Relaxed structures from a DFT study of a free-standing 1.29 nm diameter [110] nanowire of NbAs (I41md); 36 atoms per repeat

They can include metastable forms, forms that only their symmetry keeps from distorting, and reference structures, such as a clean host or a free molecule. Many lattices were held, and may come from another functional.

A wire (18 As and 18 Nb atoms), relaxed in PBEsol:
36
Lattice="4.9062 0 0 0 24 0 0 -12 20.7846" pbc="T F F"
As 2.195 7.284 5.632
As 4.653 4.848 5.723
As 4.604 10.067 5.922
As 2.243 2.169 6.214
Nb 4.641 7.369 6.625
Nb 2.155 9.632 6.63
Nb 2.203 4.888 6.727
Nb 4.709 2.538 6.98
Nb 4.69 5.11 8.442
Nb 2.172 7.578 8.403
Nb 4.566 9.845 8.495
Nb 2.345 2.402 8.826
Nb 4.714 0.441 8.998
As 2.101 10.293 9.205
As 4.626 7.498 9.335
As 2.241 5.046 9.359
As 2.245 -0.084 9.619
As 4.817 2.837 9.599
Nb 0.964 6.286 11.224
Nb 3.337 8.849 11.164
Nb 3.429 3.928 11.426
Nb 0.734 11.008 11.406
Nb 1.007 1.555 11.494
As 3.208 11.55 11.77
As 0.92 8.642 12.047
As 0.981 3.991 12.346
As 3.4 6.414 12.253
As 3.488 1.455 12.482
Nb 2.151 10.028 13.799
Nb 4.587 7.803 14.097
As 4.634 10.676 14.175
Nb 4.591 3.049 14.333
Nb 2.156 5.259 14.251
As 2.115 2.527 14.827
As 2.143 7.819 15.075
As 4.624 5.401 15.221

A wire (18 As and 18 Nb atoms), relaxed in r2SCAN:
36
Lattice="4.9062 0 0 0 24 0 0 -12 20.7846" pbc="T F F"
As 2.196 7.319 5.569
As 4.654 4.841 5.668
As 4.603 10.129 5.872
As 2.238 2.143 6.17
Nb 4.644 7.375 6.562
Nb 2.155 9.676 6.583
Nb 2.204 4.885 6.666
Nb 4.705 2.506 6.934
Nb 4.686 5.097 8.396
Nb 2.172 7.605 8.356
Nb 4.567 9.867 8.454
Nb 2.319 2.322 8.791
Nb 4.703 0.379 9.003
As 2.098 10.322 9.184
As 2.237 5.024 9.326
As 4.63 7.502 9.306
As 2.227 -0.173 9.594
As 4.789 2.797 9.57
Nb 0.968 6.286 11.216
Nb 3.347 8.873 11.15
Nb 3.436 3.906 11.421
Nb 1.013 1.517 11.479
Nb 0.742 11.037 11.458
As 3.206 11.607 11.809
As 0.927 8.651 12.069
As 3.404 6.41 12.265
As 0.988 3.977 12.373
As 3.519 1.432 12.53
Nb 2.142 10.059 13.834
Nb 4.593 7.801 14.13
Nb 2.153 5.27 14.294
As 4.641 10.719 14.272
Nb 4.596 3.04 14.391
As 2.108 2.546 14.969
As 2.155 7.851 15.157
As 4.62 5.401 15.302
